Relaxed structures: amorphous La40Ti32Ta28 oxide

A learned potential made each cell by melting and quenching, and DFT then relaxed it at 0 K.

A cell of the glass, with its volume free (La14O68Ta10Ti11), relaxed in r2SCAN+rVV10:
103
Lattice="11.3651 0 0 0 11.3651 0 0 0 11.3651" pbc="T T T"
O 5.054 2.902 0.098
O 8.536 6.146 0.096
O 1.411 0.591 0.317
O 3.107 8.477 0.393
O 10.094 11.12 0.513
Ta 10.299 9.052 0.631
Ti 2.077 10.034 0.605
O 5.055 0.361 0.75
O 7.46 2.106 0.837
O 3.011 4.575 1.148
O 6.196 5.173 1.075
Ti 8.56 0.626 1.191
La 3.258 1.893 1.458
Ta 1.11 4.924 1.612
O 10.527 5.296 1.649
La 4.308 6.654 1.642
O 0.628 9.39 1.647
Ti 6.429 3.466 1.759
O 6.215 7.999 2
O 9.258 8.492 1.984
O 2.914 10.65 2.064
O 1.021 3.153 2.203
La 7.956 6.442 2.443
O 7.612 11.013 2.368
La 5.395 10.043 2.521
O 9.458 1.277 2.657
O 5.074 2.789 2.736
O 1.542 6.367 2.796
O 7.56 4.001 3.016
O 3.938 8.33 3.381
La 1.729 8.982 3.742
La 0.277 1.618 3.795
O 5.029 5.95 3.823
Ti 8.457 0.287 4.023
O 2.835 1.85 3.955
La 4.064 3.907 4.446
O 9.1 5.76 4.484
O 10.752 8.444 4.622
La 11.234 6.09 4.81
O 4.605 11.191 4.781
O 7.399 1.368 4.88
Ti 4.588 7.403 4.882
O 1.584 10.968 4.857
O 10.101 11.166 4.914
O 1.762 4.473 5.011
O 7.863 10.067 4.96
O 10.214 2.473 5.229
Ti 3.028 0.576 5.276
La 8.288 3.726 5.278
O 3.032 8.18 5.692
O 5.991 8.211 5.675
Ta 9.54 9.375 5.664
O 5.983 3.534 6.091
O 1.381 1.939 6.218
O 4.142 6.048 6.293
La 6.157 0.316 6.685
O 11.226 4.795 6.746
O 8.607 7.967 6.689
O 3.531 3.469 6.831
Ta 1.645 3.751 6.767
O 0.895 7.399 6.848
O 3.585 0.484 7.146
La 10.782 0.945 7.095
Ti 5.144 4.669 7.207
Ta 2.705 7.181 7.337
O 10.362 9.96 7.26
O 6.646 5.917 7.446
Ta 6.828 7.823 7.408
O 8.207 1.176 7.72
O 9.183 3.546 7.711
O 2.298 5.417 7.974
O 6.992 9.828 8.018
O 4.671 8.052 8.125
Ti 10.676 4.446 8.488
O 0.789 3.331 8.577
O 1.176 0.335 8.796
La 11.149 8.245 8.814
O 4.994 4.396 8.94
Ta 3.109 0.54 9.002
O 2.312 8.039 9.024
Ta 8.669 2.362 9.122
O 5.186 0.738 9.162
O 10.424 6.098 9.151
O 7.255 7.685 9.291
O 10.159 1.231 9.589
O 6.997 2.839 9.732
Ti 7.385 9.615 9.83
O 2.97 2.049 10.045
Ta 4.102 8.424 9.987
La 2.95 4.386 10.067
La 6.749 5.478 10.118
O 3.217 10.356 10.094
O 9.641 3.892 10.153
O 9.11 9.21 10.36
Ti 0.136 0.241 10.476
O 4.516 6.643 10.527
O 0.478 9.822 10.508
O 5.695 9.309 10.564
O 7.552 0.078 10.684
Ta 5.956 1.355 10.805
O 0.845 5.034 11.078
Ti 10.203 5.631 11.164
O 10.948 7.438 11.24

A cell of the glass, with its volume free (La13O64Ta9Ti11), relaxed in r2SCAN+rVV10:
97
Lattice="11.0947 0 0 0 11.0947 0 0 0 11.0947" pbc="T T T"
O 10.571 10.179 0.118
O 0.042 3.722 0.2
O 7.287 7.604 0.175
Ti 0.156 8.317 0.372
Ti 2.532 6.853 0.554
O 1.51 0.975 0.799
O 0.762 6.448 0.768
O 3.25 3.148 0.852
O 5.876 2.41 0.98
O 9.471 1.724 1.113
Ti 8.206 6.248 1.231
O 9.604 7.621 1.294
O 8.441 4.294 1.356
Ta 4.868 4.368 1.373
La 5.501 8.513 1.406
Ta 10.124 3.338 1.737
O 6.285 5.678 1.801
O 3.261 8.072 1.796
O 6.201 10.852 1.754
O 3.827 0.943 2.037
Ti 2.324 2.073 1.973
O 3.491 5.47 2.035
O 0.516 8.834 2.178
La 10.711 11.059 2.42
Ta 5.76 1.315 2.61
O 0.5 2.431 2.708
O 5.14 3.501 3.075
O 8.48 6.567 3.11
Ti 10.013 7.759 3.131
O 9.771 4 3.547
O 7.325 1.989 3.593
La 7.468 4.399 3.779
La 2.364 8.579 3.808
O 5.182 8.609 3.751
O 9.705 9.327 3.879
O 2.64 2.416 4.017
O 0.306 6.935 4.075
O 1.524 10.896 4.061
O 4.821 0.75 4.299
O 7.17 10.68 4.405
La 3.465 4.731 4.477
O 9.884 0.909 4.605
Ta 5.472 9.992 4.914
Ta 2.855 0.823 5.082
La 0.031 3.047 5.152
Ta 8.097 1.064 5.294
O 1.404 4.922 5.304
O 3.567 10.111 5.472
O 3.763 6.94 5.586
O 7.645 5.371 5.815
O 5.207 4.107 5.941
O 8.699 2.882 5.994
Ta 0.228 6.538 6.016
O 1.445 8.266 6.022
La 10.679 10.034 6.131
O 1.414 1.277 6.348
O 9.966 7.738 6.342
O 6.474 1.44 6.48
O 6.048 9.199 6.489
O 3.826 1.724 6.598
O 10.292 5.011 6.711
La 6.108 6.773 6.669
O 8.599 10.991 6.688
Ti 2.805 7.474 7.086
Ti 5.373 2.814 7.171
Ta 8.523 4.342 7.289
O 1.351 6.42 7.674
Ti 2.368 2.236 7.858
O 6.789 3.79 8.053
O 8.21 6.161 8.126
O 4.182 6.358 8.143
O 3.456 8.827 8.085
La 6.758 10.77 8.256
O 0.948 3.205 8.371
O 3.804 3.503 8.366
O 10.935 10.684 8.426
O 8.347 9.145 8.743
O 6.295 7.758 8.834
O 9.328 3.588 8.883
O 2.337 1.087 9.179
O 5.731 1.538 9.214
Ti 3.992 5.032 9.416
Ti 4.598 8.191 9.389
La 0.104 5.328 9.544
Ta 8.207 7.372 9.565
Ti 9.714 10.103 9.557
O 8.673 0.565 9.679
O 10.141 7.963 9.835
La 0.078 1.61 10.016
O 2.461 5.336 10.234
La 7.456 2.82 10.259
O 5.018 9.732 10.295
O 5.356 4.469 10.546
O 8.916 5.841 10.583
La 4.081 0.852 10.731
O 1.832 8.3 10.681
O 4.345 7.016 10.751

A cell of the glass, with its volume free (La14O68Ta10Ti11), relaxed in r2SCAN+rVV10:
103
Lattice="11.2084 0 0 0 11.2084 0 0 0 11.2084" pbc="T T T"
O 0.363 0.302 0.177
O 3.402 0.576 0.194
Ta 5.514 4.909 0.254
O 10.644 6.926 0.535
Ta 3.521 2.51 0.817
O 9.255 10.055 0.806
Ta 6.29 8.691 0.965
Ta 9.7 0.658 1.126
O 2.139 6.933 1.229
O 4.551 8.021 1.158
O 10.85 2.421 1.316
O 3.777 4.403 1.349
O 5.269 2.05 1.479
O 6.234 10.412 1.52
O 8.062 1.397 1.635
O 6.064 5.319 1.999
La 1.925 10.809 1.993
O 0.346 8.888 2.145
O 9.191 4.62 2.179
Ta 0.333 6.987 2.218
O 7.438 7.837 2.204
O 2.401 2.036 2.262
Ti 10.685 3.731 2.555
O 0.739 4.989 2.577
O 10.455 0.215 2.949
La 3.765 6.199 2.927
La 9.139 9.199 3.151
La 6.462 1.397 3.372
O 10.009 6.99 3.358
O 2.756 9.262 3.715
La 7.664 5.805 3.834
O 4.376 0.376 3.951
O 1.558 7.01 3.98
O 5.217 3.523 4.067
O 7.951 3.126 4.206
O 10.909 3.03 4.292
O 7.446 10.54 4.339
O 1.647 0.268 4.37
La 3.001 2.333 4.496
O 3.064 4.721 4.672
O 5.352 6.233 4.816
Ti 11.097 0.186 4.856
O 10.829 9.544 4.987
Ta 3.613 10.257 5.049
Ti 1.181 8.433 5.106
O 7.952 8.018 5.213
Ta 9.285 3.06 5.42
O 5.068 9.115 5.437
O 9.571 1.11 5.54
Ti 4.866 4.59 5.476
La 0.898 5.11 5.493
O 9.636 4.929 5.617
Ti 6.977 9.51 5.689
O 4.755 2.746 6.326
O 6.871 4.503 6.292
O 0.457 7.31 6.304
O 2.506 9.017 6.261
O 1.606 2.748 6.413
O 3.3 0.483 6.491
O 0.457 0.241 6.686
O 5.919 11.14 6.919
La 9.545 7.91 7.137
O 8.128 9.926 7.101
O 3.779 5.333 7.154
La 4.158 7.55 7.252
O 8.962 2.877 7.405
Ti 1.702 1.303 7.499
Ta 4.805 1.426 7.601
O 6.323 8.335 7.835
O 0.513 4.808 7.882
La 9.598 0.392 8.019
Ta 7.239 4.155 8.044
O 6.328 2.493 8.436
O 3.261 2.108 8.482
Ti 10.436 3.836 8.539
O 10.436 9.474 8.524
Ti 6.487 10.198 8.548
O 6.301 5.68 8.643
O 0.226 2.078 8.711
O 8.889 4.942 8.703
O 2.004 11.046 8.934
La 2.758 4.458 9.071
O 7.667 0 9.325
O 5.016 0.081 9.26
Ti 6.927 7.357 9.384
O 8.681 7.41 9.391
O 3.932 8.741 9.438
O 1.833 6.881 9.615
Ti 3.265 10.546 9.984
O 10.67 3.911 10.335
O 6.567 9.039 10.272
O 4.203 6.015 10.444
O 9.474 1.423 10.523
O 4.61 3.342 10.482
La 11.01 9.044 10.611
Ti 0.269 2.108 10.665
La 6.66 1.555 10.833
O 1.922 2.852 10.824
O 7.091 3.954 10.817
Ta 3.033 7.565 10.819
O 6.676 6.6 11.085
La 8.944 5.453 11.156
O 2.215 9.373 11.179

A cell of the glass, with its volume free (La14O68Ta10Ti11), relaxed in r2SCAN+rVV10:
103
Lattice="11.2546 0 0 0 11.2546 0 0 0 11.2546" pbc="T T T"
O 7.694 5.309 0.163
O 4.58 8.184 0.223
O 7.677 10.921 0.247
La 2.459 2.368 0.275
Ta 6.077 9.772 0.339
La 5.438 4.518 0.429
O 2.792 4.731 0.368
La 0.679 5.98 0.354
La 10.496 10.081 0.368
Ti 7.884 1.295 1.133
O 9.019 2.963 1.124
O 4.869 10.881 1.078
O 4.145 2.778 1.912
O 0.482 3.664 1.87
O 2.369 6.983 1.883
Ti 4.122 7.655 1.864
O 9.507 0.783 1.957
O 6.187 8.758 2.106
O 4.813 6.029 2.282
O 8.945 9.248 2.268
Ti 10.369 2.629 2.415
O 6.443 3.895 2.397
O 11.128 7.251 2.391
O 6.681 1.105 2.467
O 0.501 9.952 2.516
Ta 1.313 8.354 3.001
O 3.287 8.961 2.961
La 2.761 4.7 3.056
O 7.951 6.534 3.192
Ta 5.5 2.494 3.271
Ta 7.756 8.437 3.439
O 9.276 3.618 3.592
La 5.088 10.358 3.623
O 11.129 1.64 3.857
La 9.804 10.774 4.045
O 1.1 5.783 4.216
La 10.031 5.957 4.166
O 4.381 1.174 4.293
La 6.228 5.399 4.27
O 7.336 10.123 4.354
O 4.456 3.687 4.469
O 5.929 7.808 4.626
O 6.914 2.78 4.72
O 1.918 3.223 4.84
O 9.166 8.222 4.833
O 3.483 6.467 4.914
O 1.175 8.407 4.886
Ti 8.615 3.078 5.258
Ti 0.455 2.34 5.466
Ti 3.348 2.139 5.641
O 9.122 1.358 5.66
O 1.811 1.036 5.797
O 10.474 3.743 5.827
O 4.262 9.534 5.776
Ta 1.592 6.486 5.918
Ta 4.578 7.655 6.036
O 8.008 4.79 6.142
O 10.672 10.547 6.314
O 10.952 6.514 6.383
O 5.555 5.936 6.583
La 2.04 10.2 6.766
O 4.086 0.717 6.911
O 1.699 4.996 7.004
O 2.792 7.599 7.026
La 9.711 8.363 7.152
O 3.334 3.033 7.278
Ta 9.613 0.445 7.466
O 11.101 1.863 7.471
O 8.336 10.204 7.493
La 5.979 10.549 7.525
Ta 6.872 5.13 7.75
O 5.511 8.178 7.721
O 5.923 3.496 7.797
O 7.981 1.458 8.018
La 10.815 4.533 8.135
O 0.543 8.756 8.093
O 8.335 6.6 8.373
Ti 3.777 1.708 8.513
O 2.961 9.655 8.789
La 3.099 4.888 8.903
O 5.529 1.02 9.029
Ti 6.803 2.33 9.005
O 7.994 4.049 8.984
O 10.388 0.016 9.172
O 2.223 1.08 9.17
O 5.86 5.912 9.32
Ta 1.869 8.234 9.343
O 1.136 6.323 9.354
Ti 0.299 1.622 9.515
O 3.561 7.129 9.522
Ti 5.255 7.782 9.55
O 1.143 3.409 9.613
O 5.632 9.71 9.731
O 9.974 2.68 9.824
O 4.151 2.996 9.946
Ta 8.391 6.732 10.317
O 9.939 5.284 10.381
Ti 8.837 3.76 10.724
O 6.963 7.918 10.711
O 9.697 7.948 10.74
O 7.138 2.483 10.897
O 1.163 8.617 11.029
O 0.482 1.042 11.236

A cell of the glass, with its volume free (La13O64Ta9Ti11), relaxed in r2SCAN+rVV10:
97
Lattice="11.0832 0 0 0 11.0832 0 0 0 11.0832" pbc="T T T"
La 9.559 8.546 0.21
Ta 8.81 4.687 0.25
O 5.1 0.996 0.408
O 0.172 2.117 0.414
O 4.766 4.149 0.486
La 2.551 1.105 0.686
O 8.761 2.451 0.701
O 1.031 7.418 0.703
Ti 1.69 9 1.073
O 1.922 4.84 1.153
O 10.396 4.591 1.331
O 7.397 5.029 1.545
La 6.087 7.64 1.525
La 7.151 0.613 1.569
O 3.928 6.402 1.83
Ti 3.583 4.363 1.866
O 8.843 10.11 2.076
O 3.254 2.639 2.192
O 9.226 7.445 2.345
O 2.809 10.082 2.32
O 5.691 10.097 2.403
O 0.339 9.149 2.497
La 10.453 2.463 2.727
O 1.18 0.957 3.123
La 0.153 6.006 3.169
O 8.217 1.817 3.276
Ti 7.429 4.909 3.37
Ta 9.42 8.982 3.51
O 4.775 8.145 3.555
Ta 4.273 10.165 3.671
O 0.809 3.895 3.753
O 3.889 4.696 3.752
Ti 3.738 6.569 3.751
Ti 1.073 10.363 3.756
O 6.619 6.454 3.874
O 8.999 4.396 3.996
O 4.393 0.83 4.124
O 2.093 7.016 4.153
O 6.485 3.624 4.269
La 2.661 2.574 4.489
O 10.493 10.326 4.517
O 7.815 8.869 4.572
O 10.297 7.66 4.787
O 2.492 9.822 4.852
Ta 7.986 2.494 5.013
Ti 6.216 7.909 5.081
O 9.842 2.21 5.498
O 5.274 9.6 5.498
O 4.41 6.827 5.611
O 7.276 0.927 5.656
La 5.391 4.791 6.268
O 1.449 1.409 6.361
O 3.794 3.309 6.354
O 6.961 7.183 6.52
La 2.498 8.059 6.467
O 7.599 3.644 6.608
Ti 6.351 10.737 6.586
La 9.324 8.017 6.758
Ta 10.853 1.716 7.057
O 0.766 6.618 7.174
O 10.438 10.864 7.274
O 0.512 3.581 7.46
O 7.427 9.649 7.476
O 5.315 0.58 7.673
O 9.369 5.559 7.776
Ti 0.126 5.241 8.098
La 2.91 2.461 8.221
Ti 8.231 4.182 8.218
O 9.107 2.292 8.303
O 6.627 5.271 8.306
O 1.851 9.703 8.314
O 3.914 8.061 8.475
O 3.997 4.917 8.805
La 6.397 7.888 8.928
O 10.287 8.702 8.912
O 0.341 1.32 8.995
Ta 0.151 10.335 8.955
O 5.241 2.668 9.202
Ti 3.522 9.621 9.448
O 3.404 0.46 9.572
O 5.359 9.922 9.616
Ta 5.627 0.817 9.698
O 1 5.364 9.704
Ta 5.519 4.523 9.846
O 10.086 3.833 9.943
O 7.495 3.892 10.038
O 7.458 0.968 10.095
Ta 9.555 1.761 10.174
O 9.797 10.957 10.293
O 2.276 3.069 10.393
O 8.896 6.32 10.549
La 2.953 6.437 10.513
O 5.501 6.41 10.534
O 1.04 10.133 10.898
Ti 0.799 3.903 10.986
O 7.321 8.606 10.989
O 3.312 8.761 11.062

A cell of the glass, with its volume free (La14O68Ta10Ti11), relaxed in r2SCAN+rVV10:
103
Lattice="11.3201 0 0 0 11.3201 0 0 0 11.3201" pbc="T T T"
O 4.034 10.446 0.335
O 2.26 1.934 0.391
O 3.93 6.269 0.38
Ti 10.663 4.468 0.601
O 7.445 7.205 0.565
La 5.085 8.322 0.869
O 6.914 1.315 1.056
La 4.453 1.401 1.109
O 6.755 4.651 1.096
O 9.643 1.55 1.288
O 6.902 9.787 1.339
Ti 4.913 4.737 1.477
O 9.249 5.129 1.607
Ta 8.047 11.217 1.581
O 0.376 3.846 1.969
O 0.241 7.336 2.018
O 1.481 10.246 2.02
La 0.75 1.447 2.093
O 9.7 9.961 2.217
Ta 0.075 9.111 2.43
La 7.894 2.996 2.503
O 5.148 3.223 2.526
O 5.438 6.375 2.557
O 3.261 5.018 2.953
La 7.973 6.61 2.994
O 2.954 1.147 3.062
O 4.553 8.645 3.249
O 8.032 0.537 3.368
La 0.722 5.643 3.536
Ta 4.018 6.48 3.941
O 2.434 7.385 4.021
O 7.551 8.811 4.029
O 7.536 4.692 4.067
O 0.052 0.684 4.218
O 0.314 9.249 4.246
O 9.762 2.863 4.306
La 2.595 10.324 4.272
O 9.98 7.011 4.373
La 3.768 2.925 4.462
Ti 5.862 8.831 4.512
La 9.333 10.427 4.726
O 1.293 3.265 5.076
O 5.957 2.027 5.178
O 5.535 7.145 5.257
O 5.095 10.245 5.264
Ta 11.097 2.156 5.447
O 3.924 5.239 5.513
O 3.63 0.796 5.611
La 8.005 3.516 5.928
O 0.564 5.978 5.895
Ta 10.401 7.171 6.183
Ta 5.686 0.519 6.266
O 7.352 10.895 6.296
O 9.615 0.891 6.437
O 10.022 9.009 6.497
O 0.934 0.917 6.701
O 10.323 3.379 6.841
O 8.893 6.259 6.804
O 2.179 9.999 6.927
Ta 5.043 6.192 7.025
O 3.493 7.379 7.006
O 6.207 4.684 7.06
Ta 2.698 0.894 7.32
O 3.377 2.676 7.392
La 1.748 4.596 7.403
Ti 8.353 0.543 7.692
O 6.754 1.595 7.668
O 0.566 7.866 7.785
O 4.55 11.304 7.797
O 6.387 7.182 7.899
Ti 2.384 8.427 7.897
O 8.374 4.08 8.208
Ti 7.725 5.866 8.305
La 11.201 10.214 8.294
O 0.639 2.74 8.472
O 8.86 10.396 8.535
O 4.13 5.301 8.569
O 11.01 5.323 8.642
Ta 10.173 3.572 8.852
O 9.256 1.727 9.091
La 5.487 3.173 9.058
O 2.467 0.653 9.224
O 3.034 9.29 9.342
O 2.057 6.693 9.466
O 8.711 6.644 9.598
Ti 0.179 6.902 9.667
O 6.657 5.16 9.823
Ta 4.393 10.645 9.81
O 2.235 3.922 9.927
O 5.837 9.476 9.915
O 10.731 8.525 10.014
O 5.024 1.121 10.135
Ti 1.472 2.097 10.118
Ti 3.235 5.38 10.25
La 8.177 8.868 10.263
O 0.161 0.441 10.431
O 9.184 4.226 10.586
O 11.079 2.892 10.736
Ti 9.896 1.145 10.799
O 8.879 10.954 11.097
O 4.478 3.859 11.221
Ti 7.852 5.511 11.162
O 0.132 5.895 11.191
